Relaxed surfaces of InSb (Pbam)

Miller indices refer to the conventional cell with roughly a = 15.9 Å, b = 7.7 Å, c = 4.6 Å. A slab's termination, or an adsorbate's site, needn't be the most stable one. Unless it was free, the lattice is the bulk crystal's, which may come from another functional.

A (100) slab (8 In and 8 Sb atoms), relaxed in r2SCAN+rVV10:
16
Lattice="4.6106 0 0 0 7.6288 0 0 0 27.8631" pbc="T T F"
Sb 0 5.941 6.934
In 0 0.881 7.927
In 2.305 5.281 8.465
Sb 2.305 2.353 8.616
Sb 2.305 6.118 11.181
In 2.305 1.315 11.289
In 0 5.11 12.427
Sb 0 2.268 12.588
Sb 0 5.36 15.275
In 0 2.519 15.436
In 2.305 6.314 16.574
Sb 2.305 1.511 16.682
Sb 2.305 5.276 19.247
In 2.305 2.348 19.399
In 0 6.748 19.936
Sb 0 1.688 20.929

A (100) slab (8 In and 8 Sb atoms), relaxed in r2SCAN+rVV10:
16
Lattice="4.6106 0 0 0 7.6288 0 0 0 27.9632" pbc="T T F"
Sb 2.305 5.904 6.887
In 2.305 0.736 8.125
In 0 5.147 8.356
Sb 0 2.221 8.728
Sb 0 5.579 11.207
In 0 2.764 11.55
In 2.305 6.517 12.524
Sb 2.305 1.715 12.786
Sb 2.305 5.529 15.177
In 2.305 2.702 15.439
In 0 6.578 16.413
Sb 0 1.765 16.757
Sb 0 6.036 19.235
In 0 1.332 19.607
In 2.305 4.55 19.838
Sb 2.305 2.09 21.076

A (601) slab (40 In and 40 Sb atoms), relaxed in r2SCAN+rVV10:
80
Lattice="7.6288 0 0 0 31.9775 0 0 0 23.9892" pbc="T T F"
Sb 6.069 12.395 7.015
Sb 5.375 28.383 7.015
Sb 6 4.5 7.078
Sb 5.443 20.489 7.078
Sb 2.162 7.493 7.19
Sb 2.086 15.547 7.22
Sb 1.652 23.482 7.19
Sb 1.729 31.536 7.22
In 4.73 14.731 7.688
In 6.713 30.72 7.688
In 4.78 6.862 7.926
In 6.663 22.851 7.926
In 0.948 5.105 7.981
In 0.928 13.154 8.035
In 2.866 21.094 7.981
In 2.887 29.143 8.035
In 5.092 11.317 9.442
In 6.351 27.306 9.442
In 5.124 3.408 9.534
In 6.319 19.397 9.534
Sb 6.086 8.666 9.633
Sb 5.357 24.655 9.633
Sb 6.002 0.689 9.657
Sb 2.275 3.353 9.735
In 1.307 8.599 9.659
Sb 2.231 11.293 9.679
Sb 5.441 16.677 9.657
Sb 1.539 19.341 9.735
In 2.507 24.588 9.659
Sb 1.584 27.282 9.679
In 1.232 0.709 9.792
In 2.583 16.698 9.792
Sb 6.073 4.63 11.916
In 5.057 7.276 11.87
Sb 5.37 20.619 11.916
In 6.386 23.265 11.87
In 1.28 4.681 12.036
Sb 2.214 7.346 12.03
Sb 5.415 12.665 11.959
In 6.349 15.331 11.953
In 2.534 20.67 12.036
Sb 1.6 23.335 12.03
Sb 6.029 28.654 11.959
In 5.094 31.319 11.953
In 2.572 12.735 12.119
Sb 1.556 15.382 12.073
In 1.243 28.724 12.119
Sb 2.259 31.37 12.073
In 5.046 3.313 14.197
In 6.397 19.302 14.197
Sb 6.089 0.67 14.254
Sb 2.187 3.334 14.332
Sb 5.398 8.719 14.31
In 6.322 11.413 14.331
Sb 5.354 16.659 14.254
Sb 1.627 19.323 14.332
Sb 6.045 24.707 14.31
In 5.122 27.401 14.331
Sb 1.543 11.345 14.356
Sb 2.272 27.334 14.356
In 1.31 0.614 14.456
In 2.537 8.695 14.547
In 2.504 16.603 14.456
In 1.278 24.683 14.547
In 6.701 6.857 15.954
In 6.681 14.906 16.008
In 4.742 22.846 15.954
In 4.763 30.895 16.008
In 2.849 13.149 16.063
In 0.966 29.138 16.063
In 2.899 5.28 16.301
In 0.916 21.269 16.301
Sb 5.543 4.464 16.769
Sb 5.466 12.519 16.8
Sb 5.9 20.453 16.769
Sb 5.977 28.507 16.8
Sb 1.629 15.511 16.911
Sb 2.186 31.5 16.911
Sb 1.56 7.617 16.974
Sb 2.254 23.606 16.974

A (001) slab (24 In and 24 Sb atoms), relaxed in r2SCAN+rVV10 with the first 16 atoms held:
48
Lattice="7.6288 0 0 0 16.0397 0 0 0 25.8666" pbc="T T F"
In 5.044 2.569 11.781
Sb 2.224 2.802 11.781
Sb 6.038 5.218 11.781
In 1.229 5.451 11.781
In 6.4 10.589 11.781
Sb 1.591 10.821 11.781
Sb 5.405 13.238 11.781
In 2.585 13.471 11.781
Sb 5.983 1.258 14.086
In 1.181 1.567 14.086
In 4.995 6.453 14.086
Sb 2.169 6.762 14.086
Sb 5.46 9.278 14.086
In 2.634 9.587 14.086
In 6.448 14.473 14.086
Sb 1.646 14.781 14.086
Sb 2.161 2.557 6.902
Sb 5.976 5.463 6.902
Sb 1.653 10.577 6.902
Sb 5.468 13.483 6.902
In 4.781 3.074 7.712
In 0.967 4.946 7.712
In 6.662 11.094 7.712
In 2.848 12.966 7.712
In 1.297 1.575 9.409
In 5.112 6.445 9.409
In 2.517 9.595 9.409
In 6.332 14.465 9.409
Sb 6.073 1.298 9.472
Sb 2.259 6.722 9.472
Sb 5.37 9.318 9.472
Sb 1.556 14.741 9.472
Sb 2.285 2.901 16.338
Sb 6.099 5.118 16.338
Sb 1.529 10.921 16.338
Sb 5.344 13.138 16.338
In 5.095 2.431 16.493
In 1.28 5.588 16.493
In 6.348 10.451 16.493
In 2.534 13.608 16.493
In 0.99 1.268 18.174
In 4.804 6.752 18.174
In 2.825 9.288 18.174
In 6.639 14.772 18.174
Sb 5.912 1.349 18.95
Sb 2.098 6.671 18.95
Sb 5.531 9.368 18.95
Sb 1.717 14.691 18.95

A (201) slab (24 In and 24 Sb atoms), relaxed in r2SCAN+rVV10:
48
Lattice="7.6288 0 0 0 18.5014 0 0 0 23.8964" pbc="T T F"
Sb 2.223 3.505 6.877
Sb 2.156 8.111 6.908
Sb 1.591 12.756 6.877
Sb 1.658 17.361 6.908
In 4.768 7.88 7.79
In 6.676 17.13 7.79
In 4.76 3.482 7.898
In 6.683 12.733 7.898
In 1.582 5.796 8.447
In 2.233 15.047 8.447
In 1.522 1.264 8.49
In 2.292 10.515 8.49
Sb 6.265 1.268 8.731
Sb 6.299 5.715 8.667
Sb 5.178 10.519 8.731
Sb 5.144 14.966 8.667
Sb 2.405 1.174 11.183
Sb 2.35 5.726 11.175
Sb 1.409 10.425 11.183
Sb 1.465 14.977 11.175
In 5.205 5.704 11.316
In 6.239 14.955 11.316
In 5.223 1.208 11.372
In 6.22 10.458 11.372
In 1.408 3.447 12.524
In 2.406 12.698 12.524
In 2.424 8.201 12.581
In 1.39 17.452 12.581
Sb 6.22 3.48 12.713
Sb 5.279 8.179 12.721
Sb 5.223 12.731 12.713
Sb 6.164 17.43 12.721
Sb 2.45 3.387 15.165
Sb 1.33 8.19 15.23
Sb 1.364 12.637 15.165
Sb 2.485 17.441 15.23
In 5.337 3.391 15.406
In 6.047 8.109 15.45
In 6.106 12.641 15.406
In 5.396 17.36 15.45
In 0.946 1.172 15.998
In 2.868 10.423 15.998
In 2.861 6.026 16.106
In 0.953 15.276 16.106
Sb 6.037 1.149 17.019
Sb 5.473 5.795 16.989
Sb 5.406 10.4 17.019
Sb 5.971 15.046 16.989
